Relaxed surfaces of Ti5Pt3 (P63/mcm)

Miller indices refer to the conventional cell with roughly a = 7.8 Å, c = 5.0 Å. A slab's termination, or an adsorbate's site, needn't be the most stable one. Unless it was free, the lattice is the bulk crystal's, which may come from another functional.

A (0001) slab (24 Pt and 40 Ti atoms, net moment 0.3 μB), relaxed in r2SCAN with the first 32 atoms held:
64
Lattice="7.7916 0 0 -3.8958 6.7477 0 0 0 33.3408" pbc="T T F"
Ti 1.894 0 12.319
Pt 4.694 0 12.319
Ti -0.947 1.64 12.319
Pt 1.549 2.683 12.319
Pt -2.347 4.065 12.319
Ti 2.949 5.108 12.319
Ti 3.896 2.249 13.556
Ti 0 4.498 13.556
Pt 3.103 0 14.804
Ti 5.897 0 14.804
Ti 0.947 1.641 14.804
Pt -1.552 2.687 14.804
Pt 2.344 4.06 14.804
Ti -2.948 5.107 14.804
Ti 3.896 2.249 16.052
Ti 0 4.498 16.052
Ti 1.894 0 17.289
Pt 4.694 0 17.289
Ti -0.947 1.64 17.289
Pt 1.549 2.683 17.289
Pt -2.347 4.065 17.289
Ti 2.949 5.108 17.289
Ti 3.896 2.249 18.525
Ti 0 4.498 18.525
Pt 3.103 0 19.773
Ti 5.897 0 19.773
Ti 0.947 1.641 19.773
Pt -1.552 2.687 19.773
Pt 2.344 4.06 19.773
Ti -2.948 5.107 19.773
Ti 3.896 2.249 21.021
Ti 0 4.498 21.021
Ti 1.985 0 7.471
Pt 4.878 0 7.481
Ti -0.993 1.719 7.471
Pt 1.457 2.523 7.481
Pt -2.439 4.225 7.481
Ti 2.903 5.028 7.471
Ti 3.896 2.249 8.343
Ti 0 4.498 8.343
Pt 3.07 0 9.823
Pt -1.535 2.659 9.823
Pt 2.361 4.089 9.823
Ti 5.858 0 9.875
Ti 0.967 1.674 9.875
Ti -2.929 5.073 9.875
Ti 3.896 2.249 11.027
Ti 0 4.498 11.027
Ti 1.919 0 22.234
Ti -0.959 1.662 22.234
Ti 2.936 5.086 22.234
Pt 4.705 0 22.255
Pt 1.543 2.673 22.255
Pt -2.352 4.074 22.255
Ti 3.896 2.249 23.592
Ti 0 4.498 23.592
Ti 5.829 0 24.601
Ti 0.982 1.699 24.601
Ti -2.915 5.048 24.601
Pt 3.068 0 24.793
Pt -1.534 2.657 24.793
Pt 2.362 4.091 24.793
Ti 3.896 2.249 26.005
Ti 0 4.498 26.005

A (0001) slab (24 Pt and 40 Ti atoms), relaxed in r2SCAN:
64
Lattice="7.7916 0 0 -3.8958 6.7477 0 0 0 34.5772" pbc="T T F"
Ti 3.896 2.249 7.333
Pt 4.787 0.066 8.681
Ti -0.924 1.608 8.726
Pt 1.559 2.569 8.681
Pt 5.341 4.113 8.681
Ti 2.966 5.144 8.726
Ti -2.041 6.744 8.726
Ti 0 4.498 9.474
Ti 3.896 2.249 9.767
Ti 0.953 1.67 11.137
Pt -1.522 2.673 11.073
Pt 2.342 4.094 11.073
Ti -2.926 5.088 11.137
Pt -0.82 6.729 11.073
Ti 1.973 6.738 11.137
Ti 0 4.498 12.248
Ti 3.896 2.249 12.297
Ti -0.953 1.652 13.585
Pt 1.549 2.695 13.563
Pt -2.337 4.059 13.563
Ti 2.941 5.097 13.585
Ti -1.989 6.747 13.585
Pt 0.787 6.742 13.563
Ti 3.896 2.249 14.802
Ti 0 4.498 14.792
Ti 0.946 1.643 16.05
Pt -1.547 2.686 16.047
Pt 2.343 4.065 16.047
Ti -2.946 5.107 16.05
Pt -0.796 6.745 16.047
Ti 2 6.745 16.05
Ti 3.896 2.249 17.279
Ti 0 4.498 17.296
Ti 1.896 0.002 18.524
Pt 4.692 0.003 18.527
Ti 6.841 1.641 18.524
Pt 1.552 2.683 18.527
Pt 5.443 4.062 18.527
Ti 2.95 5.104 18.524
Ti 3.896 2.249 19.782
Ti 0 4.498 19.772
Pt 3.108 0.006 21.011
Ti 5.885 0.001 20.989
Ti 0.954 1.651 20.989
Pt 6.233 2.689 21.011
Pt 2.346 4.053 21.011
Ti 4.848 5.096 20.989
Ti 3.896 2.249 22.326
Ti 0 4.498 22.277
Ti 1.923 0.01 23.437
Ti 6.822 1.66 23.437
Ti 2.943 5.078 23.437
Pt 4.716 0.019 23.501
Pt 1.554 2.654 23.501
Pt 5.417 4.075 23.501
Ti 0 4.498 24.806
Ti 3.896 2.249 25.099
Ti 5.938 0.004 25.848
Ti 0.93 1.604 25.848
Ti 4.82 5.14 25.848
Pt -1.445 2.635 25.892
Pt 2.337 4.179 25.892
Pt -0.891 6.682 25.892
Ti 0 4.498 27.242

A (10-10) slab (24 Pt and 40 Ti atoms, net moment 9 μB), relaxed in r2SCAN with the first 24 atoms held:
64
Lattice="7.7916 0 0 0 9.9386 0 0 0 26.5556" pbc="T T F"
Ti 0.947 1.242 10.817
Ti 6.845 3.727 10.818
Ti 0.947 6.212 10.817
Ti 6.845 8.696 10.818
Pt 3.103 1.242 12.458
Ti 5.897 1.242 12.458
Ti 1.894 3.727 12.458
Pt 4.694 3.727 12.458
Pt 3.103 6.212 12.458
Ti 5.897 6.212 12.458
Ti 1.894 8.696 12.458
Pt 4.694 8.696 12.458
Ti 0.947 1.242 14.099
Ti 6.845 3.727 14.098
Ti 0.947 6.212 14.099
Ti 6.845 8.696 14.098
Ti 3.896 2.491 14.707
Ti 3.896 4.963 14.707
Ti 3.896 7.46 14.707
Ti 3.896 9.933 14.707
Pt 6.24 1.242 15.145
Pt 1.549 3.727 15.141
Pt 6.24 6.212 15.145
Pt 1.549 8.696 15.141
Ti 4.878 1.241 7.583
Ti 2.914 3.727 7.586
Ti 4.878 6.213 7.583
Ti 2.911 8.696 7.579
Ti 0.005 7.477 7.935
Ti 0.005 9.915 7.935
Ti 7.788 2.466 7.98
Ti 7.788 4.988 7.98
Pt 2.36 1.237 8.294
Pt 5.433 3.727 8.293
Pt 2.36 6.217 8.294
Pt 5.429 8.696 8.292
Pt 6.269 1.234 9.789
Pt 1.522 3.727 9.785
Pt 6.269 6.22 9.789
Pt 1.524 8.696 9.794
Ti 3.893 0 10.227
Ti 3.898 2.484 10.226
Ti 3.898 4.969 10.226
Ti 3.893 7.454 10.227
Pt 2.345 1.244 16.541
Pt 2.345 6.21 16.541
Pt 5.45 8.696 16.511
Pt 5.433 3.727 16.562
Ti 7.787 2.483 16.95
Ti 7.787 4.971 16.95
Ti 7.79 7.456 16.954
Ti 7.79 9.936 16.954
Ti 2.919 3.727 17.522
Ti 4.865 1.211 17.554
Ti 4.865 6.243 17.554
Ti 2.94 8.696 17.569
Ti 1.944 1.233 19.068
Pt 6.97 1.245 19.145
Pt 0.868 3.727 19.145
Ti 5.924 3.727 19.081
Ti 1.944 6.221 19.068
Pt 6.97 6.209 19.145
Pt 0.836 8.696 19.143
Ti 5.798 8.696 19.08

A (10-11) slab (36 Pt and 60 Ti atoms), relaxed in r2SCAN:
96
Lattice="7.7916 0 0 0 16.7602 0 0 0 26.704" pbc="T T F"
Pt 3.031 3.622 7.546
Ti 3.858 1.059 7.664
Ti 0.13 9.245 7.708
Ti 5.877 3.781 7.777
Pt 1.613 7.2 7.984
Pt 5.312 15.633 8.047
Ti 0.977 2.414 8.516
Ti 4.755 10.851 8.564
Ti 3.05 14.629 8.748
Pt 6.258 1.497 8.843
Ti 7.148 6.291 8.803
Ti 4.083 7.705 8.782
Ti 0.012 16.044 8.818
Pt 2.409 9.863 8.941
Pt 4.675 5.282 9.421
Ti 5.77 13.541 9.435
Ti 1.964 5.153 9.452
Ti 0.049 11.114 9.464
Pt 0.787 13.631 9.488
Pt 2.31 0.37 9.644
Pt 6.278 8.879 9.607
Ti 3.903 2.573 9.66
Ti 6.81 3.84 10.384
Ti 0.982 8.032 10.402
Ti 2.898 12.198 10.363
Ti 4.814 16.38 10.418
Ti 7.775 0.754 10.958
Pt 1.54 2.971 10.963
Ti 3.906 9.12 10.973
Pt 5.454 11.332 10.956
Pt 3.059 6.667 11.346
Ti 5.884 6.68 11.361
Ti 1.985 15.044 11.417
Pt 6.918 15.031 11.354
Ti 3.877 4.087 11.685
Ti 7.752 12.421 11.658
Pt 5.41 1.884 11.792
Pt 1.504 10.273 11.768
Ti 0.92 5.318 12.323
Ti 4.818 13.657 12.344
Ti 2.915 1.07 12.378
Ti 6.831 9.448 12.367
Pt 2.319 12.847 12.937
Ti 7.755 2.258 13.021
Pt 6.216 4.497 12.954
Ti 3.849 10.612 13.018
Ti 1.869 8.104 13.353
Pt 4.688 8.104 13.353
Pt 0.762 16.484 13.353
Ti 5.784 16.484 13.352
Ti 3.848 5.596 13.687
Ti 7.755 13.95 13.684
Pt 2.319 3.36 13.768
Pt 6.216 11.711 13.751
Ti 6.831 6.76 14.339
Ti 2.915 15.137 14.327
Ti 4.818 2.551 14.361
Ti 0.92 10.89 14.382
Pt 1.503 5.935 14.937
Pt 5.41 14.324 14.912
Ti 7.752 3.786 15.047
Ti 3.877 12.12 15.02
Ti 1.985 1.163 15.288
Ti 5.884 9.527 15.344
Pt 6.918 1.176 15.351
Pt 3.059 9.54 15.359
Pt 5.453 4.875 15.749
Ti 3.906 7.088 15.732
Pt 1.54 13.236 15.742
Ti 7.775 15.454 15.747
Ti 2.897 4.009 16.343
Ti 0.982 8.175 16.303
Ti 6.81 12.368 16.321
Ti 4.814 16.587 16.287
Ti 3.904 13.635 17.045
Pt 6.277 7.328 17.099
Pt 2.31 15.837 17.061
Pt 0.786 2.577 17.217
Ti 0.049 5.093 17.242
Ti 5.77 2.666 17.27
Pt 4.675 10.926 17.284
Ti 1.964 11.054 17.254
Pt 2.409 6.345 17.765
Ti 0.012 0.163 17.888
Ti 4.082 8.504 17.923
Ti 7.148 9.916 17.9
Pt 6.258 14.711 17.861
Ti 3.05 1.578 17.957
Ti 4.754 5.355 18.141
Ti 0.978 13.794 18.189
Pt 5.312 0.575 18.658
Pt 1.613 9.007 18.72
Ti 5.878 12.426 18.928
Ti 0.129 6.962 18.997
Ti 3.858 15.149 19.041
Pt 3.032 12.587 19.159

A (11-20) slab (36 Pt and 60 Ti atoms, net moment 3.7 μB), relaxed in r2SCAN with the first 38 atoms held:
96
Lattice="9.9386 0 0 0 13.4955 0 0 0 26.2334" pbc="T T F"
Ti 3.727 1.64 11.092
Ti 8.696 1.64 11.092
Ti 3.727 11.856 11.092
Ti 8.696 11.856 11.092
Pt 1.242 6.748 11.246
Pt 6.212 6.748 11.246
Ti 2.491 4.498 12.039
Ti 4.963 4.498 12.039
Ti 7.46 4.498 12.039
Ti 9.933 4.498 12.039
Ti 2.491 8.997 12.039
Ti 4.963 8.997 12.039
Ti 7.46 8.997 12.039
Ti 9.933 8.997 12.039
Pt 3.727 6.748 12.836
Pt 8.696 6.748 12.836
Ti 1.242 1.641 12.986
Ti 6.212 1.641 12.986
Ti 1.242 11.855 12.986
Ti 6.212 11.855 12.986
Pt 3.727 2.683 13.588
Pt 8.696 2.683 13.588
Pt 3.727 10.813 13.588
Pt 8.696 10.813 13.588
Ti 3.727 0 13.932
Ti 8.696 0 13.932
Ti 1.242 6.748 14.04
Ti 6.212 6.748 14.04
Pt 1.242 4.06 14.383
Pt 6.212 4.06 14.383
Pt 1.242 9.435 14.383
Pt 6.212 9.435 14.383
Ti 3.727 5.108 14.988
Ti 8.696 5.108 14.988
Ti 3.727 8.388 14.988
Ti 8.696 8.388 14.988
Pt 1.242 0 15.142
Pt 6.212 0 15.142
Pt 1.242 0 7.553
Pt 6.212 0 7.553
Ti 0.022 2.238 8.205
Ti 2.496 2.248 8.168
Ti 4.958 2.248 8.168
Ti 7.432 2.238 8.205
Ti 7.466 11.247 8.168
Ti 9.927 11.247 8.168
Ti 2.463 11.257 8.205
Ti 4.991 11.257 8.205
Pt 8.696 0.002 8.95
Pt 3.727 13.494 8.95
Ti 1.247 5.041 9.2
Ti 6.207 5.041 9.2
Ti 1.237 8.454 9.2
Ti 6.217 8.454 9.2
Pt 3.727 4.107 9.632
Pt 8.696 4.101 9.626
Pt 3.727 9.395 9.626
Pt 8.696 9.388 9.632
Ti 1.242 0 10.109
Ti 6.212 0 10.109
Ti 3.727 6.747 10.093
Ti 8.696 6.748 10.093
Pt 1.244 2.652 10.497
Pt 6.21 2.652 10.497
Pt 1.24 10.844 10.497
Pt 6.213 10.844 10.497
Ti 0.002 2.286 15.94
Ti 2.483 2.286 15.941
Ti 4.971 2.286 15.941
Ti 7.452 2.286 15.94
Ti 0.002 11.21 15.941
Ti 2.483 11.21 15.94
Ti 4.971 11.21 15.94
Ti 7.452 11.21 15.941
Pt 3.727 0 16.737
Pt 8.696 0 16.737
Ti 1.241 5.156 16.848
Ti 6.213 5.156 16.848
Ti 1.244 8.339 16.848
Ti 6.21 8.339 16.848
Pt 3.727 4.208 17.495
Pt 8.696 4.207 17.497
Ti 3.727 6.748 17.48
Ti 8.696 6.748 17.48
Pt 3.727 9.288 17.497
Pt 8.696 9.288 17.495
Ti 1.242 0 17.855
Ti 6.212 0 17.855
Pt 1.243 2.721 18.202
Pt 6.211 2.721 18.202
Pt 1.242 10.775 18.202
Pt 6.212 10.775 18.202
Ti 3.727 1.787 18.628
Ti 8.696 1.787 18.629
Ti 3.727 11.709 18.629
Ti 8.696 11.709 18.628
